Relaxed structures from a DFT study of an adlayer of atomic N on Ru(0001)

They can include metastable forms and reference structures, such as a clean host or a free molecule. Learned potentials proposed many of the starting structures, and made any amorphous part.

A slab (N14Ru64), relaxed in rev-vdW-DF2 with the first 32 atoms held:
78
Lattice="10.8425 0 0 -5.4212 9.3898 0 0 0 22.5" pbc="T T F"
Ru 0 1.565 6
Ru 2.711 1.565 6
Ru 5.421 1.565 6
Ru 8.132 1.565 6
Ru -1.355 3.912 6
Ru 1.355 3.912 6
Ru 4.066 3.912 6
Ru 6.777 3.912 6
Ru -2.711 6.26 6
Ru 0 6.26 6
Ru 2.711 6.26 6
Ru 5.421 6.26 6
Ru -4.066 8.607 6
Ru -1.355 8.607 6
Ru 1.355 8.607 6
Ru 4.066 8.607 6
Ru 1.355 0.783 8.138
Ru 4.066 0.783 8.138
Ru 6.777 0.783 8.138
Ru 9.487 0.783 8.138
Ru 0 3.13 8.138
Ru 2.711 3.13 8.138
Ru 5.421 3.13 8.138
Ru 8.132 3.13 8.138
Ru -1.355 5.477 8.138
Ru 1.355 5.477 8.138
Ru 4.066 5.477 8.138
Ru 6.777 5.477 8.138
Ru -2.711 7.825 8.138
Ru 0 7.825 8.138
Ru 2.711 7.825 8.138
Ru 5.421 7.825 8.138
Ru -0.009 1.57 10.252
Ru 2.702 1.567 10.29
Ru 5.409 1.566 10.271
Ru 8.126 1.556 10.277
Ru -1.35 3.922 10.277
Ru 1.35 3.913 10.26
Ru 4.061 3.915 10.274
Ru 6.777 3.912 10.26
Ru -2.718 6.27 10.271
Ru -0.01 6.267 10.26
Ru 2.708 6.261 10.266
Ru 5.417 6.263 10.274
Ru -4.072 8.614 10.29
Ru -1.363 8.612 10.295
Ru 1.345 8.612 10.26
Ru 4.063 8.612 10.26
Ru 8.154 3.118 12.398
Ru 4.053 0.785 12.544
Ru 6.777 0.777 12.481
Ru 9.46 0.788 12.462
Ru 2.72 3.132 12.538
Ru 5.426 3.131 12.489
Ru -0.018 3.151 12.462
Ru -1.35 5.48 12.481
Ru 1.358 5.484 12.477
Ru 4.069 5.475 12.519
Ru 6.778 5.473 12.489
Ru -2.719 7.835 12.544
Ru -0.006 7.829 12.534
Ru 2.706 7.819 12.477
Ru 5.424 7.816 12.538
Ru 1.35 0.785 12.55
N -0.133 1.642 13.618
N 6.956 3.809 13.597
N 1.274 3.904 13.647
N 4.032 8.682 13.647
N 2.698 1.56 13.747
N 5.492 1.562 13.662
N 4.092 3.891 13.721
N -2.673 6.2 13.662
N -0.046 6.212 13.663
N 5.453 6.248 13.721
N 2.708 6.261 13.695
N -4.068 8.621 13.747
N -1.359 8.61 13.746
N 1.374 8.671 13.663

A slab (N16Ru64), relaxed in rev-vdW-DF2 with the first 32 atoms held:
80
Lattice="10.8425 0 0 -5.4212 9.3898 0 0 0 22.5" pbc="T T F"
Ru 0 1.565 6
Ru 2.711 1.565 6
Ru 5.421 1.565 6
Ru 8.132 1.565 6
Ru -1.355 3.912 6
Ru 1.355 3.912 6
Ru 4.066 3.912 6
Ru 6.777 3.912 6
Ru -2.711 6.26 6
Ru 0 6.26 6
Ru 2.711 6.26 6
Ru 5.421 6.26 6
Ru -4.066 8.607 6
Ru -1.355 8.607 6
Ru 1.355 8.607 6
Ru 4.066 8.607 6
Ru 1.355 0.783 8.138
Ru 4.066 0.783 8.138
Ru 6.777 0.783 8.138
Ru 9.487 0.783 8.138
Ru 0 3.13 8.138
Ru 2.711 3.13 8.138
Ru 5.421 3.13 8.138
Ru 8.132 3.13 8.138
Ru -1.355 5.477 8.138
Ru 1.355 5.477 8.138
Ru 4.066 5.477 8.138
Ru 6.777 5.477 8.138
Ru -2.711 7.825 8.138
Ru 0 7.825 8.138
Ru 2.711 7.825 8.138
Ru 5.421 7.825 8.138
Ru -0.005 1.567 10.271
Ru 2.706 1.568 10.272
Ru 5.416 1.568 10.272
Ru 8.127 1.568 10.272
Ru -1.361 3.915 10.272
Ru 1.351 3.915 10.272
Ru 4.06 3.916 10.272
Ru 6.772 3.915 10.272
Ru -2.715 6.263 10.272
Ru -0.005 6.263 10.272
Ru 2.706 6.262 10.272
Ru 5.416 6.263 10.272
Ru -4.072 8.611 10.271
Ru -1.36 8.61 10.272
Ru 1.35 8.611 10.272
Ru 4.061 8.61 10.271
Ru 1.356 0.783 12.515
Ru 4.066 0.782 12.515
Ru 6.777 0.783 12.515
Ru 9.488 0.781 12.514
Ru 0 3.129 12.515
Ru 2.711 3.13 12.515
Ru 5.421 3.13 12.514
Ru 8.132 3.13 12.515
Ru -1.355 5.477 12.515
Ru 1.356 5.477 12.515
Ru 4.066 5.477 12.515
Ru 6.777 5.478 12.515
Ru -2.71 7.825 12.514
Ru 0.001 7.825 12.515
Ru 2.711 7.825 12.515
Ru 5.421 7.825 12.515
N -0.001 1.565 13.718
N 2.709 1.565 13.718
N 5.42 1.566 13.717
N 8.132 1.565 13.717
N -1.356 3.913 13.718
N 1.354 3.913 13.718
N 4.065 3.913 13.718
N 6.776 3.913 13.717
N -2.711 6.261 13.718
N -0.001 6.26 13.717
N 2.71 6.26 13.717
N 5.42 6.261 13.718
N -4.067 8.608 13.717
N -1.357 8.607 13.718
N 1.355 8.608 13.718
N 4.065 8.608 13.719
